Relaxed crystal structures

Cs2NaBiBr6 (Fm-3m), relaxed in r2SCAN:
{"group": "Fm-3m", "cell": {"a": 11.465}, "sites": [["Cs", "8c", 0.25, 0.25, 0.25], ["Na", "4a", 0, 0, 0], ["Bi", "4b", 0.5, 0.5, 0.5], ["Br", "24e", 0.2516, 0, 0]]}

Cs2NaLaBr6 (I4/m), relaxed in r2SCAN:
{"group": "I4/m", "cell": {"a": 8.096, "c": 11.805}, "sites": [["Cs", "4d", 0, 0.5, 0.25], ["La", "2a", 0, 0, 0], ["Na", "2b", 0, 0, 0.5], ["Br", "4e", 0, 0, 0.2489], ["Br", "8h", 0.2011, 0.3003, 0]]}

NaYGa2Br6 (P21/c), relaxed in r2SCAN:
{"group": "P2_1/n", "cell": {"a": 7.247, "b": 7.982, "c": 10.698, "beta": 92.13}, "sites": [["Y", "2a", 0, 0, 0], ["Na", "2d", 0, 0, 0.5], ["Ga", "4e", 0.5259, 0.9217, 0.2366], ["Br", "4e", 0.142, 0.0455, 0.2453], ["Br", "4e", 0.6777, 0.1742, 0.0552], ["Br", "4e", 0.1632, 0.3023, 0.9318]]}

K2NaScBr6 (P21/c), relaxed in r2SCAN:
{"group": "P2_1/n", "cell": {"a": 7.444, "b": 7.845, "c": 10.74, "beta": 90.22}, "sites": [["Sc", "2a", 0, 0, 0], ["Na", "2d", 0, 0, 0.5], ["K", "4e", 0.5262, 0.9225, 0.2505], ["Br", "4e", 0.0949, 0.0188, 0.2378], ["Br", "4e", 0.7076, 0.1841, 0.0469], ["Br", "4e", 0.1796, 0.2871, 0.9529]]}

K2NaInBr6 (P21/c), relaxed in r2SCAN:
{"group": "P2_1/n", "cell": {"a": 7.48, "b": 7.895, "c": 10.785, "beta": 90.23}, "sites": [["In", "2a", 0, 0, 0], ["Na", "2d", 0, 0, 0.5], ["K", "4e", 0.5277, 0.9187, 0.2511], ["Br", "4e", 0.1001, 0.0199, 0.2391], ["Br", "4e", 0.7043, 0.1835, 0.0494], ["Br", "4e", 0.1794, 0.2907, 0.9514]]}

K2NaScBr6 (R3), relaxed in r2SCAN:
{"group": "R3", "cell": {"a": 7.74, "c": 18.577}, "sites": [["Sc", "3a", 0, 0, 0], ["Na", "3a", 0, 0, 0.5024], ["K", "3a", 0, 0, 0.2692], ["K", "3a", 0, 0, 0.7673], ["Br", "9b", 0.2343, 0.3157, 0.0797], ["Br", "9b", 0.7664, 0.6906, 0.9167]]}

K2NaBiBr6 (P21/c), relaxed in r2SCAN:
{"group": "P2_1/n", "cell": {"a": 7.579, "b": 8.119, "c": 10.998, "beta": 90.63}, "sites": [["Bi", "2a", 0, 0, 0], ["Na", "2d", 0, 0, 0.5], ["K", "4e", 0.5322, 0.9125, 0.2482], ["Br", "4e", 0.117, 0.0318, 0.2477], ["Br", "4e", 0.6903, 0.1881, 0.0567], ["Br", "4e", 0.181, 0.3012, 0.9426]]}

NaYIn2Br6 (P21/c), relaxed in PBE:
{"group": "P2_1/n", "cell": {"a": 7.626, "b": 8.191, "c": 11.061, "beta": 91.56}, "sites": [["Y", "2a", 0, 0, 0], ["Na", "2d", 0, 0, 0.5], ["In", "4e", 0.5265, 0.9177, 0.236], ["Br", "4e", 0.1121, 0.0341, 0.2429], ["Br", "4e", 0.698, 0.1847, 0.0454], ["Br", "4e", 0.1819, 0.2867, 0.9408]]}

NaYIn2Br6 (P21/c), relaxed in r2SCAN:
{"group": "P2_1/n", "cell": {"a": 7.477, "b": 8.096, "c": 10.944, "beta": 91.53}, "sites": [["Y", "2a", 0, 0, 0], ["Na", "2d", 0, 0, 0.5], ["In", "4e", 0.527, 0.9159, 0.2408], ["Br", "4e", 0.1099, 0.0279, 0.2456], ["Br", "4e", 0.6898, 0.1818, 0.045], ["Br", "4e", 0.1782, 0.2941, 0.9466]]}
